Relaxed point defects in AlSi2Ti3Ru6 (Immm)

Each is one defect in a periodic cell, named by the atoms that it adds and removes. Nearby atoms may have rearranged, and its site needn't be the most stable one. Unless it was free, the lattice is the bulk crystal's, which may come from another functional.

One Ti vacancy (Al5Ru30Si10Ti14), relaxed in r2SCAN:
59
Lattice="6.3568 6.3533 2.9961 12.7136 0 5.9922 8.4757 0 -5.9922" pbc="T T T"
Ru 6.349 0 -4.467
Ru 10.6 0 -4.467
Ti 4.24 0 -2.993
Ti 8.474 0 -2.999
Ti 12.708 0 -2.989
Si 10.589 2.141 -3.015
Si 14.83 2.138 -2.991
Ti 12.705 4.251 -3.012
Ru 14.89 0 -1.594
Ru 6.365 0 -1.525
Ru 10.591 0 -1.527
Ru 8.478 2.142 -1.515
Ru 12.708 2.143 -1.513
Ru 16.953 2.117 -1.538
Ru 10.593 4.212 -1.481
Ru 14.821 4.214 -1.494
Al 4.258 0 0.014
Al 8.476 0 0.003
Al 12.714 0 0
Al 16.952 0 -0.003
Ti 6.365 2.102 0.016
Ti 10.588 2.096 0.01
Ti 14.839 2.096 -0.01
Ti 19.062 2.102 -0.016
Si 8.481 4.213 0.019
Si 12.714 4.228 0
Si 16.946 4.213 -0.019
Si 21.187 4.215 0.005
Ru 14.836 0 1.527
Ru 4.242 2.138 1.512
Ru 8.474 2.117 1.538
Ru 12.72 2.143 1.513
Ru 16.949 2.142 1.515
Ru 21.178 2.139 1.502
Ru 6.352 4.216 1.484
Ru 10.606 4.214 1.494
Ru 14.834 4.212 1.481
Ru 19.064 4.21 1.483
Ru 23.31 4.236 1.458
Ru 6.415 0 1.598
Ru 10.537 0 1.594
Ti 12.719 0 2.989
Si 10.597 2.138 2.991
Si 14.838 2.141 3.015
Si 19.07 2.125 2.996
Ti 8.476 4.236 2.996
Ti 12.722 4.251 3.012
Ti 16.945 4.257 3.006
Ti 21.196 4.257 2.986
Ru 10.536 0 4.394
Ru 14.827 0 4.467
Ru 12.709 2.138 4.48
Ru 16.963 2.139 4.491
Ru 10.599 4.216 4.508
Ru 14.831 4.236 4.535
Ru 19.076 4.21 4.509
Al 12.693 0 5.978
Ti 14.832 2.117 5.992
Si 16.954 4.215 5.987
